Relaxed structures: P6/mmm HfB2(0001) on P63/mmc Ru(0001)

3 cells of HfB2(0001) on 4 of Ru(0001), with [01-10] along [11-20]; the film is strained by −0.5% and −0.5% in the plane and +0.5% along its normal. The learned potential PET-MAD placed the film on the substrate, for up to three pairs of terminations. DFT then relaxed up to 6 Å on each side of the interface, with the rest of the substrate held and the rest of the film rigid, and the same atoms of each slab alone.

The interface (24 B, 12 Hf and 24 Ru atoms), relaxed in r2SCAN+rVV10:
60
Lattice="5.3983 0 0 -2.6992 4.6751 0 0 0 38.4" pbc="T T F"
Ru 0.001 1.557 6.739
Ru 2.7 1.557 6.739
Ru -1.349 3.895 6.739
Ru 1.35 3.895 6.739
Ru 1.35 0.779 8.792
Ru 4.049 0.779 8.792
Ru 0 3.117 8.792
Ru 2.699 3.117 8.792
Ru -0.001 1.557 10.943
Ru 2.699 1.557 10.943
Ru -1.35 3.895 10.943
Ru 1.349 3.895 10.943
Ru 1.345 0.784 13.077
Ru 4.04 0.785 13.087
Ru -0.009 3.119 13.072
Ru 2.686 3.127 13.075
Ru 0.013 1.543 15.184
Ru 2.706 1.588 15.181
Ru -1.352 3.901 15.191
Ru 1.318 3.894 15.185
Ru 1.474 0.774 17.303
Ru 4.037 0.777 17.31
Ru -0.099 3.017 17.302
Ru 2.651 3.256 17.302
Hf 0.404 0.774 19.681
Hf 3.148 2.301 19.683
Hf 0.457 3.913 19.684
B 2.234 0.772 21.406
B 4.036 0.772 21.417
B -0.461 2.332 21.405
B 1.337 2.329 21.401
B -1.362 3.888 21.396
B 2.237 3.886 21.406
Hf 0.439 0.772 23.154
Hf 3.136 2.332 23.155
Hf 0.436 3.887 23.154
B 2.237 0.772 24.889
B 4.036 0.772 24.889
B -0.462 2.33 24.889
B 1.337 2.33 24.889
B -1.362 3.888 24.889
B 2.237 3.888 24.889
Hf 0.438 0.772 26.635
Hf 3.137 2.33 26.635
Hf 0.438 3.888 26.635
B 2.237 0.77 28.359
B 4.037 0.77 28.359
B -0.462 2.328 28.359
B 1.337 2.328 28.359
B -1.362 3.887 28.359
B 2.237 3.886 28.359
Hf 0.436 0.77 30.109
Hf 3.136 2.328 30.109
Hf 0.436 3.886 30.109
B 2.239 0.77 31.724
B 4.038 0.767 31.722
B -0.46 2.328 31.724
B 1.339 2.326 31.722
B -1.36 3.884 31.722
B 2.239 3.887 31.724

The strained slab of P6/mmm HfB2(0001) alone (24 B and 12 Hf atoms), relaxed in r2SCAN+rVV10:
36
Lattice="5.3983 0 0 -2.6992 4.6751 0 0 0 25.6" pbc="T T F"
Hf 0.448 0.779 6.797
Hf 3.147 2.337 6.797
Hf 0.448 3.896 6.797
B 2.248 0.779 8.481
B 4.047 0.779 8.482
B -0.451 2.338 8.482
B 1.348 2.337 8.482
B -1.352 3.896 8.481
B 2.248 3.896 8.482
Hf 0.448 0.779 10.227
Hf 3.147 2.337 10.227
Hf 0.448 3.896 10.227
B 2.248 0.779 11.964
B 4.047 0.779 11.964
B -0.452 2.337 11.964
B 1.348 2.337 11.964
B -1.351 3.896 11.964
B 2.248 3.896 11.964
Hf 0.448 0.779 13.71
Hf 3.147 2.337 13.71
Hf 0.448 3.896 13.71
B 2.248 0.777 15.434
B 4.047 0.777 15.434
B -0.452 2.335 15.434
B 1.348 2.336 15.434
B -1.351 3.894 15.434
B 2.248 3.894 15.434
Hf 0.447 0.777 17.184
Hf 3.146 2.335 17.184
Hf 0.447 3.894 17.184
B 2.249 0.777 18.799
B 4.049 0.775 18.797
B -0.45 2.336 18.799
B 1.349 2.333 18.797
B -1.35 3.892 18.797
B 2.249 3.894 18.799

The interface (24 B, 12 Hf and 24 Ru atoms), relaxed in r2SCAN+rVV10:
60
Lattice="5.3983 0 0 -2.6992 4.6751 0 0 0 38.4" pbc="T T F"
Ru 0.001 1.557 6.893
Ru 2.7 1.557 6.893
Ru -1.349 3.895 6.893
Ru 1.35 3.895 6.893
Ru 1.35 0.779 8.945
Ru 4.049 0.779 8.945
Ru 0 3.117 8.945
Ru 2.699 3.117 8.945
Ru -0.001 1.557 11.097
Ru 2.699 1.557 11.097
Ru -1.35 3.895 11.097
Ru 1.349 3.895 11.097
Ru 1.341 0.782 13.219
Ru 4.035 0.782 13.22
Ru -0.012 3.123 13.22
Ru 2.69 3.119 13.243
Ru 0 1.554 15.329
Ru 2.698 1.588 15.344
Ru -1.378 3.876 15.342
Ru 1.369 3.881 15.342
Ru 1.319 0.79 17.373
Ru 4.068 0.797 17.372
Ru -0.012 3.083 17.372
Ru 2.698 3.109 17.95
B 0.892 0.004 19.443
B 4.487 0.002 19.439
B 1.786 1.551 19.443
B 3.592 1.551 19.443
B -0.904 3.114 19.442
B 0.885 3.113 19.439
Hf 2.69 3.114 21.14
Hf -0.009 1.555 21.161
Hf -0.011 4.673 21.154
B 1.791 1.557 22.888
B 3.588 1.556 22.886
B -0.91 3.115 22.886
B 0.892 3.113 22.886
B -1.81 4.671 22.888
B 1.791 4.671 22.886
Hf -0.009 1.556 24.619
Hf 2.69 3.114 24.619
Hf -0.009 4.672 24.619
B 1.79 1.556 26.365
B 3.59 1.556 26.365
B -0.909 3.114 26.365
B 0.89 3.114 26.365
B -1.809 4.672 26.365
B 1.79 4.672 26.365
Hf -0.011 1.555 28.106
Hf 2.688 3.114 28.106
Hf -0.011 4.672 28.106
B 1.788 1.554 29.812
B 3.587 1.554 29.812
B -0.911 3.112 29.812
B 0.888 3.112 29.812
B -1.811 4.671 29.812
B 1.788 4.67 29.812
Hf -0.01 1.556 31.526
Hf 2.69 3.114 31.526
Hf -0.01 4.673 31.526

The strained slab of P6/mmm HfB2(0001) alone (24 B and 12 Hf atoms), relaxed in r2SCAN+rVV10:
36
Lattice="5.3983 0 0 -2.6992 4.6751 0 0 0 25.6" pbc="T T F"
B 0.896 0.003 6.749
B 1.784 1.541 6.749
B 3.595 1.561 6.749
B -0.915 3.099 6.749
B 0.896 3.12 6.749
B 1.784 4.658 6.749
Hf -0.01 1.551 8.37
Hf 2.69 3.109 8.37
Hf -0.01 4.668 8.37
B 1.79 1.552 10.146
B 3.589 1.55 10.146
B -0.909 3.11 10.146
B 0.89 3.109 10.146
B -1.809 4.667 10.146
B 1.79 4.668 10.146
Hf -0.01 1.551 11.89
Hf 2.69 3.109 11.89
Hf -0.01 4.668 11.89
B 1.79 1.551 13.637
B 3.589 1.551 13.637
B -0.909 3.109 13.637
B 0.89 3.109 13.637
B -1.809 4.668 13.637
B 1.79 4.668 13.637
Hf -0.012 1.551 15.378
Hf 2.688 3.109 15.378
Hf -0.012 4.668 15.378
B 1.787 1.549 17.084
B 3.587 1.55 17.084
B -0.912 3.108 17.084
B 0.887 3.108 17.084
B -1.812 4.666 17.084
B 1.787 4.666 17.084
Hf -0.01 1.552 18.797
Hf 2.689 3.11 18.797
Hf -0.01 4.668 18.797
